Relaxed structures from a DFT study of RuCpEt(CO)2 adsorbed on amorphous SiO2 with 4.1 OH per nm²

They can include metastable forms and reference structures, such as a clean host or a free molecule. Learned potentials proposed many of the starting structures, and made any amorphous part.

A slab (C9H22O62RuSi29), relaxed in r2SCAN+rVV10 with the first 34 atoms held:
123
Lattice="12.0481 0 0 -0.1842 12.0409 0 0 0 32" pbc="T T F"
H 6.495 8.504 5
H 1.397 2.37 5.221
H 5.891 4.253 5.189
H 11.44 11.547 5.236
O 0.269 11.591 5.618
O 0.771 2.226 5.933
O 8.161 3.645 6.092
H 10.633 4.226 6.212
Si 6.606 3.958 6.436
Si 6.571 8.685 6.449
Si 0.771 0.764 6.654
O 7.192 10.182 6.744
H 2.94 4.14 6.884
Si 9.444 3.98 7.027
O 5.941 2.668 7.147
O 7.549 7.546 7.092
O 5.076 8.57 7.086
O 2.237 0.405 7.21
O 6.488 5.182 7.481
O 9.145 0.083 7.704
O 11.695 0.874 7.784
O 9.067 5.368 7.81
O 3.884 10.753 7.875
O 9.703 2.679 7.951
Si 7.654 6.183 7.968
Si 7.948 10.878 8
Si 3.326 0.06 8.346
Si 10.2 1.178 8.301
Si 4.285 9.267 8.312
O 8.806 9.659 8.647
O 2.967 8.441 8.835
O 6.863 11.426 9.101
O 5.329 9.28 9.562
O 2.308 11.819 9.685
Si 3.01 4.286 8.331
O 2.975 5.881 8.481
O 4.471 1.166 8.662
Si 5.367 2.518 8.673
O 4.388 3.754 8.979
O 1.808 3.553 9.14
O 7.319 6.415 9.536
Si 2.837 7.025 9.579
O 6.531 2.625 9.816
O 10.35 1.081 9.901
Si 9.198 9.469 10.212
O 1.391 6.832 10.293
O 10.691 9.977 10.486
O 11.731 3.258 10.552
O 4.125 7.031 10.58
Si 1.298 3.301 10.659
O 8.996 7.957 10.713
Si 7.11 11.49 10.703
O 9.054 3.175 10.762
Si 10.455 2.346 10.918
Si 4.956 8.4 10.909
O 7.964 0.86 11.037
Si 7.619 2.436 11.01
Si 7.649 7.081 10.963
Si 2.012 0.283 11.142
O 8.185 10.362 11.102
O 1.952 1.915 11.23
O 0.335 11.779 11.363
O 6.402 7.997 11.489
O 1.68 4.591 11.596
Si 1.167 6.129 11.744
O 5.866 11.318 11.725
Si 11.441 10.556 11.792
O 3.971 9.255 11.86
O 7.932 6.057 12.178
O 4.517 3.833 12.292
O 0.26 9.304 12.335
O 2.76 11.62 12.273
O 10.716 1.802 12.407
O 11.703 6.15 12.355
O 7.202 2.756 12.54
O 1.964 7.158 12.735
O 10.379 11.18 12.87
Si 3.371 10.279 12.961
C 4.136 3.973 13.369
Si 1.177 8.45 13.364
Si 5.958 11.279 13.375
Si 10.33 0.656 13.47
H 8.013 10.405 13.49
Si 8.226 6.502 13.725
O 9.684 7.245 13.74
O 8.773 0.88 13.824
Si 11.168 6.63 13.833
O 6.259 0.728 13.946
Si 7.439 1.83 13.875
O 2.29 9.49 13.894
O 7.132 10.251 13.854
O 4.574 10.687 13.942
H 7.026 8.386 14.121
O 0.763 3.338 14.156
O 7.085 7.443 14.348
O 0.133 7.78 14.42
C 1.823 3.678 14.5
H 3.776 1.57 14.583
H 11.611 4.581 14.661
O 8.331 5.174 14.666
O 11.287 0.866 14.757
O 11.058 5.358 14.842
H 4.408 7.08 14.787
H 7.612 3.69 15.035
H 9.251 5.016 14.951
Ru 3.455 4.231 15.078
O 7.396 2.747 15.183
H 11.26 0.215 15.459
C 3.844 2.151 15.502
C 4.17 6.365 15.559
H 4.887 2.128 15.818
H 6.145 5.369 15.911
H 2.001 6.705 15.95
C 5.096 5.443 16.148
H 1.883 1.548 16.228
C 2.911 6.168 16.17
C 2.926 1.564 16.558
H 3.215 0.529 16.779
C 4.4 4.691 17.124
C 3.045 5.117 17.137
H 2.962 2.117 17.499
H 4.819 3.896 17.721
H 2.265 4.745 17.783

A slab (C9H22O62RuSi29), relaxed in r2SCAN+rVV10 with the first 34 atoms held:
123
Lattice="12.0481 0 0 -0.1842 12.0409 0 0 0 32" pbc="T T F"
H 6.495 8.504 5
H 1.397 2.37 5.221
H 5.891 4.253 5.189
H 11.44 11.547 5.236
O 0.269 11.591 5.618
O 0.771 2.226 5.933
O 8.161 3.645 6.092
H 10.633 4.226 6.212
Si 6.606 3.958 6.436
Si 6.571 8.685 6.449
Si 0.771 0.764 6.654
O 7.192 10.182 6.744
H 2.94 4.14 6.884
Si 9.444 3.98 7.027
O 5.941 2.668 7.147
O 7.549 7.546 7.092
O 5.076 8.57 7.086
O 2.237 0.405 7.21
O 6.488 5.182 7.481
O 9.145 0.083 7.704
O 11.695 0.874 7.784
O 9.067 5.368 7.81
O 3.884 10.753 7.875
O 9.703 2.679 7.951
Si 7.654 6.183 7.968
Si 7.948 10.878 8
Si 3.326 0.06 8.346
Si 10.2 1.178 8.301
Si 4.285 9.267 8.312
O 8.806 9.659 8.647
O 2.967 8.441 8.835
O 6.863 11.426 9.101
O 5.329 9.28 9.562
O 2.308 11.819 9.685
Si 3.013 4.291 8.333
O 2.981 5.887 8.473
O 4.47 1.168 8.662
Si 5.367 2.519 8.672
O 4.391 3.757 8.981
O 1.815 3.571 9.159
O 7.319 6.415 9.536
Si 2.84 7.023 9.579
O 6.533 2.625 9.813
O 10.357 1.087 9.901
Si 9.2 9.471 10.213
O 1.4 6.813 10.302
O 10.691 9.985 10.489
O 11.74 3.264 10.558
O 4.131 7.026 10.576
Si 1.307 3.306 10.677
O 9 7.958 10.709
Si 7.114 11.494 10.702
O 9.058 3.181 10.756
Si 10.46 2.354 10.916
Si 4.959 8.397 10.906
O 7.975 0.863 11.029
Si 7.625 2.438 11.003
Si 7.652 7.084 10.96
Si 2.016 0.283 11.143
O 8.185 10.363 11.102
O 1.962 1.915 11.235
O 0.336 11.789 11.368
O 6.407 8.001 11.484
O 1.684 4.584 11.634
O 5.871 11.333 11.726
Si 1.171 6.126 11.76
Si 11.44 10.568 11.795
O 3.97 9.246 11.856
O 7.931 6.063 12.177
O 0.264 9.318 12.336
O 2.768 11.61 12.264
O 10.715 1.816 12.409
O 11.706 6.152 12.371
O 7.202 2.759 12.53
O 4.509 3.801 12.558
O 1.964 7.166 12.742
O 10.377 11.194 12.872
Si 3.38 10.274 12.958
Si 1.178 8.461 13.366
Si 5.965 11.292 13.376
Si 10.325 0.671 13.471
H 8.035 10.447 13.498
C 4.142 4.025 13.626
Si 8.219 6.533 13.719
O 9.677 7.275 13.723
O 8.767 0.893 13.824
Si 11.157 6.653 13.838
Si 7.431 1.844 13.872
O 2.296 9.494 13.896
O 7.154 10.281 13.854
O 4.594 10.667 13.932
O 6.248 0.743 13.955
H 7.042 8.436 14.098
H 3.583 1.318 14.177
O 7.083 7.491 14.321
O 0.808 3.468 14.385
O 0.128 7.799 14.421
H 11.602 4.637 14.749
O 8.307 5.218 14.679
H 4.333 7.29 14.727
O 11.282 0.887 14.756
C 1.849 3.845 14.752
O 11.015 5.402 14.867
H 7.589 3.72 15.023
H 9.227 5.056 14.966
C 3.286 1.297 15.226
O 7.39 2.774 15.171
H 2.194 1.299 15.259
Ru 3.471 4.451 15.306
H 11.254 0.245 15.466
H 3.628 0.34 15.636
C 4.141 6.642 15.568
H 6.152 5.727 15.937
H 4.974 2.382 16.02
C 3.886 2.452 16
H 1.976 6.958 16.001
C 5.11 5.8 16.205
C 2.908 6.467 16.236
H 3.519 2.446 17.03
C 4.467 5.122 17.266
C 3.101 5.512 17.288
H 4.928 4.395 17.916
H 2.353 5.181 17.99

A slab (C9H22O62RuSi29), relaxed in r2SCAN+rVV10 with the first 34 atoms held:
123
Lattice="12.0481 0 0 -0.1842 12.0409 0 0 0 32" pbc="T T F"
H 6.495 8.504 5
H 1.397 2.37 5.221
H 5.891 4.253 5.189
H 11.44 11.547 5.236
O 0.269 11.591 5.618
O 0.771 2.226 5.933
O 8.161 3.645 6.092
H 10.633 4.226 6.212
Si 6.606 3.958 6.436
Si 6.571 8.685 6.449
Si 0.771 0.764 6.654
O 7.192 10.182 6.744
H 2.94 4.14 6.884
Si 9.444 3.98 7.027
O 5.941 2.668 7.147
O 7.549 7.546 7.092
O 5.076 8.57 7.086
O 2.237 0.405 7.21
O 6.488 5.182 7.481
O 9.145 0.083 7.704
O 11.695 0.874 7.784
O 9.067 5.368 7.81
O 3.884 10.753 7.875
O 9.703 2.679 7.951
Si 7.654 6.183 7.968
Si 7.948 10.878 8
Si 3.326 0.06 8.346
Si 10.2 1.178 8.301
Si 4.285 9.267 8.312
O 8.806 9.659 8.647
O 2.967 8.441 8.835
O 6.863 11.426 9.101
O 5.329 9.28 9.562
O 2.308 11.819 9.685
Si 3.017 4.297 8.329
O 3.021 5.894 8.464
O 4.473 1.164 8.661
Si 5.368 2.514 8.671
O 4.384 3.746 8.989
O 1.803 3.601 9.149
O 7.314 6.417 9.535
Si 2.84 7.022 9.573
O 6.524 2.626 9.822
O 10.363 1.102 9.9
Si 9.196 9.469 10.214
O 1.39 6.786 10.267
O 10.685 9.991 10.483
O 11.735 3.289 10.557
O 4.115 7.037 10.594
Si 1.303 3.32 10.667
O 8.996 7.954 10.709
Si 7.115 11.49 10.707
O 9.048 3.188 10.764
Si 10.458 2.37 10.912
Si 4.957 8.408 10.913
O 7.986 0.86 11.013
Si 7.623 2.429 11.005
Si 7.649 7.081 10.964
Si 2.011 0.294 11.136
O 8.177 10.354 11.102
O 1.963 1.926 11.202
O 0.333 11.799 11.357
O 6.399 7.994 11.492
O 1.709 4.587 11.633
Si 1.165 6.125 11.739
O 5.88 11.349 11.746
Si 11.435 10.577 11.787
O 3.976 9.274 11.853
O 7.92 6.047 12.171
O 0.258 9.325 12.323
O 2.762 11.638 12.269
O 10.716 1.829 12.399
O 11.711 6.133 12.358
O 7.173 2.728 12.535
O 1.954 7.195 12.69
O 10.386 11.204 12.865
Si 3.375 10.298 12.954
H 3.957 5.976 13.064
Si 1.175 8.476 13.35
Si 5.963 11.293 13.399
Si 10.349 0.676 13.471
H 8.034 10.482 13.649
Si 8.262 6.478 13.716
O 9.715 7.225 13.683
O 8.778 0.851 13.797
Si 11.202 6.637 13.837
Si 7.461 1.813 13.881
H 5.521 3.966 13.898
O 2.293 9.507 13.881
O 7.125 10.26 13.885
O 4.572 10.7 13.943
O 6.257 0.739 13.992
C 4.32 5.84 14.068
H 7.074 8.36 14.147
O 1.437 2.693 14.177
O 7.156 7.423 14.384
O 0.155 7.794 14.415
C 5.151 4.768 14.515
O 8.434 5.129 14.617
H 11.994 1.467 14.734
C 2.125 3.46 14.707
O 11.253 0.854 14.79
H 9.358 4.999 14.903
O 11.147 5.365 14.854
H 7.736 3.68 15.018
O 7.471 2.748 15.174
C 4.074 6.691 15.168
H 3.493 7.601 15.159
Ru 3.177 4.634 15.659
H 11.6 5.437 15.707
C 5.431 4.978 15.89
C 4.758 6.152 16.306
H 6.018 4.324 16.514
H 4.321 2.418 16.566
C 1.701 5.114 16.629
H 2.621 2.314 16.998
C 3.491 2.971 17.009
O 0.733 5.43 17.192
H 4.784 6.585 17.293
C 3.8 3.396 18.432
H 4.664 4.06 18.493
H 2.958 3.917 18.892
H 4.02 2.52 19.052

A slab (C9H22O62RuSi29), relaxed in r2SCAN+rVV10 with the first 34 atoms held:
123
Lattice="12.0481 0 0 -0.1842 12.0409 0 0 0 32" pbc="T T F"
H 6.495 8.504 5
H 1.397 2.37 5.221
H 5.891 4.253 5.189
H 11.44 11.547 5.236
O 0.269 11.591 5.618
O 0.771 2.226 5.933
O 8.161 3.645 6.092
H 10.633 4.226 6.212
Si 6.606 3.958 6.436
Si 6.571 8.685 6.449
Si 0.771 0.764 6.654
O 7.192 10.182 6.744
H 2.94 4.14 6.884
Si 9.444 3.98 7.027
O 5.941 2.668 7.147
O 7.549 7.546 7.092
O 5.076 8.57 7.086
O 2.237 0.405 7.21
O 6.488 5.182 7.481
O 9.145 0.083 7.704
O 11.695 0.874 7.784
O 9.067 5.368 7.81
O 3.884 10.753 7.875
O 9.703 2.679 7.951
Si 7.654 6.183 7.968
Si 7.948 10.878 8
Si 3.326 0.06 8.346
Si 10.2 1.178 8.301
Si 4.285 9.267 8.312
O 8.806 9.659 8.647
O 2.967 8.441 8.835
O 6.863 11.426 9.101
O 5.329 9.28 9.562
O 2.308 11.819 9.685
Si 3.012 4.296 8.328
O 3.016 5.892 8.462
O 4.474 1.163 8.662
Si 5.366 2.516 8.671
O 4.378 3.743 8.99
O 1.795 3.598 9.142
O 7.319 6.417 9.536
Si 2.846 7.022 9.572
O 6.526 2.638 9.815
O 10.36 1.099 9.901
Si 9.193 9.471 10.216
O 1.396 6.791 10.268
O 10.683 9.988 10.488
O 11.732 3.281 10.566
O 4.123 7.033 10.587
Si 1.3 3.314 10.661
O 8.995 7.958 10.715
Si 7.11 11.496 10.706
O 9.051 3.184 10.782
Si 10.457 2.36 10.922
Si 4.958 8.404 10.912
O 7.976 0.868 11.005
Si 7.616 2.438 11.006
Si 7.65 7.079 10.967
Si 2.008 0.288 11.136
O 8.18 10.364 11.105
O 1.958 1.92 11.196
O 0.329 11.793 11.352
O 6.403 7.997 11.489
O 1.709 4.58 11.627
Si 1.17 6.122 11.733
O 5.873 11.353 11.741
Si 11.448 10.562 11.788
O 3.975 9.268 11.853
O 7.923 6.047 12.174
O 11.713 6.137 12.344
O 0.278 9.311 12.31
O 2.752 11.626 12.268
O 10.728 1.81 12.41
O 7.151 2.738 12.53
O 1.97 7.166 12.704
O 10.409 11.184 12.886
Si 3.366 10.287 12.956
H 3.755 5.373 13.347
Si 1.179 8.45 13.35
Si 5.946 11.3 13.394
Si 10.321 0.66 13.462
H 8.006 10.449 13.562
O 8.743 0.83 13.747
Si 8.234 6.477 13.728
O 9.698 7.207 13.721
H 3.144 2.615 13.803
Si 11.184 6.613 13.832
Si 7.441 1.817 13.867
O 2.291 9.488 13.883
O 7.112 10.269 13.876
O 4.561 10.7 13.942
O 6.231 0.749 13.984
H 1.585 1.807 13.989
H 7.042 8.371 14.12
H 1.402 4.308 14.206
C 4.19 5.485 14.328
O 7.119 7.434 14.36
O 0.142 7.774 14.397
C 2.339 2.407 14.511
O 8.357 5.139 14.647
H 5.175 3.506 14.678
O 11.23 0.935 14.768
O 11.07 5.343 14.836
H 9.276 4.982 14.937
H 3.621 7.564 14.901
H 7.677 3.678 15.035
C 4.937 4.495 15.028
H 11.819 4.744 14.963
C 1.718 3.687 15.053
C 4.11 6.635 15.149
O 7.504 2.722 15.177
H 2.753 1.788 15.309
H 11.158 0.363 15.534
H 0.835 3.419 15.645
Ru 3.059 4.896 16.23
C 5.33 5.054 16.281
C 4.82 6.372 16.36
H 5.912 4.549 17.035
C 1.626 5.825 16.952
H 4.957 7.063 17.177
O 0.766 6.432 17.422
C 2.886 3.599 17.535
O 2.79 2.784 18.341
